Relaxed crystal structures

Tl2CoPt3Se6 (P-3m1), relaxed in r2SCAN:
{"group": "P-3m1", "cell": {"a": 7.345, "c": 5.637}, "sites": [["Tl", "2d", "1/3", "2/3", 0.3567], ["Co", "1a", 0, 0, 0], ["Pt", "3e", 0.5, 0, 0], ["Se", "6i", 0.1636, 0.8364, 0.7792]]}

Tl5Se3 (I4/mcm), relaxed in r2SCAN:
{"group": "I4/mcm", "cell": {"a": 8.56, "c": 12.532}, "sites": [["Tl", "4c", 0, 0, 0], ["Tl", "16l", 0.1505, 0.6505, 0.1538], ["Se", "4a", 0, 0, 0.25], ["Se", "8h", 0.3403, 0.8403, 0]]}

TlSe (Pm-3m), relaxed in r2SCAN:
{"group": "Pm-3m", "cell": {"a": 3.722}, "sites": [["Tl", "1a", 0, 0, 0], ["Se", "1b", 0.5, 0.5, 0.5]]}

Tl3Se2 (R-3m), relaxed in r2SCAN:
{"group": "R-3m", "cell": {"a": 4.278, "c": 28.501}, "sites": [["Tl", "3a", 0, 0, 0], ["Tl", "6c", 0, 0, 0.2087], ["Se", "6c", 0, 0, 0.4034]]}

Tl2Se (R-3m), relaxed in r2SCAN:
{"group": "R-3m", "cell": {"a": 4.316, "c": 18.957}, "sites": [["Se", "3a", 0, 0, 0], ["Tl", "6c", 0, 0, 0.242]]}

TlSe (Fm-3m), relaxed in PBEsol:
{"group": "Fm-3m", "cell": {"a": 5.939}, "sites": [["Tl", "4a", 0, 0, 0], ["Se", "4b", 0.5, 0.5, 0.5]]}

Tl7PtSe8 (Fm-3m), relaxed in r2SCAN:
{"group": "Fm-3m", "cell": {"a": 11.922}, "sites": [["Pt", "4a", 0, 0, 0], ["Tl", "4b", 0.5, 0.5, 0.5], ["Tl", "24d", 0, 0.25, 0.25], ["Se", "8c", 0.25, 0.25, 0.25], ["Se", "24e", 0.2186, 0, 0]]}

Tl7Se8 (Fm-3m), relaxed in r2SCAN:
{"group": "Fm-3m", "cell": {"a": 11.841}, "sites": [["Tl", "4b", 0.5, 0.5, 0.5], ["Tl", "24d", 0, 0.25, 0.25], ["Se", "8c", 0.25, 0.25, 0.25], ["Se", "24e", 0.2567, 0, 0]]}

TlSe (P-3m1), relaxed in r2SCAN:
{"group": "P-3m1", "cell": {"a": 4.221, "c": 10.718}, "sites": [["Tl", "1a", 0, 0, 0], ["Tl", "2d", "1/3", "2/3", 0.6637], ["Se", "2d", "1/3", "2/3", 0.1888], ["Se", "1b", 0, 0, 0.5]]}

Tl3Se4 (Fd-3m), relaxed in r2SCAN:
{"group": "Fd-3m", "origin": 2, "cell": {"a": 11.929}, "sites": [["Tl", "8a", 0.125, 0.125, 0.125], ["Tl", "16d", 0.5, 0.5, 0.5], ["Se", "32e", 0.2588, 0.2588, 0.2588]]}

PtTl2 (I4/mcm), relaxed in PBEsol:
{"group": "I4/mcm", "cell": {"a": 6.846, "c": 5.583}, "sites": [["Pt", "4a", 0, 0, 0.25], ["Tl", "8h", 0.16, 0.66, 0]]}

Tl8Se7 (Fm-3m), relaxed in r2SCAN:
{"group": "Fm-3m", "cell": {"a": 12.092}, "sites": [["Se", "4b", 0.5, 0.5, 0.5], ["Se", "24d", 0, 0.25, 0.25], ["Tl", "8c", 0.25, 0.25, 0.25], ["Tl", "24e", 0.2529, 0, 0]]}

Tl5Se4 (P-3m1), relaxed in r2SCAN:
{"group": "P-3m1", "cell": {"a": 4.244, "c": 16.783}, "sites": [["Tl", "1a", 0, 0, 0], ["Tl", "2d", "1/3", "2/3", 0.7841], ["Tl", "2d", "1/3", "2/3", 0.4277], ["Se", "2d", "1/3", "2/3", 0.0935], ["Se", "2c", 0, 0, 0.3325]]}

Tl5Se3 (I4/m), relaxed in r2SCAN:
{"group": "I4/m", "cell": {"a": 8.629, "c": 12.716}, "sites": [["Tl", "2a", 0, 0, 0], ["Tl", "2b", 0, 0, 0.5], ["Tl", "16i", 0.1368, 0.6607, 0.1528], ["Se", "4e", 0, 0, 0.2166], ["Se", "8h", 0.3278, 0.8488, 0]]}
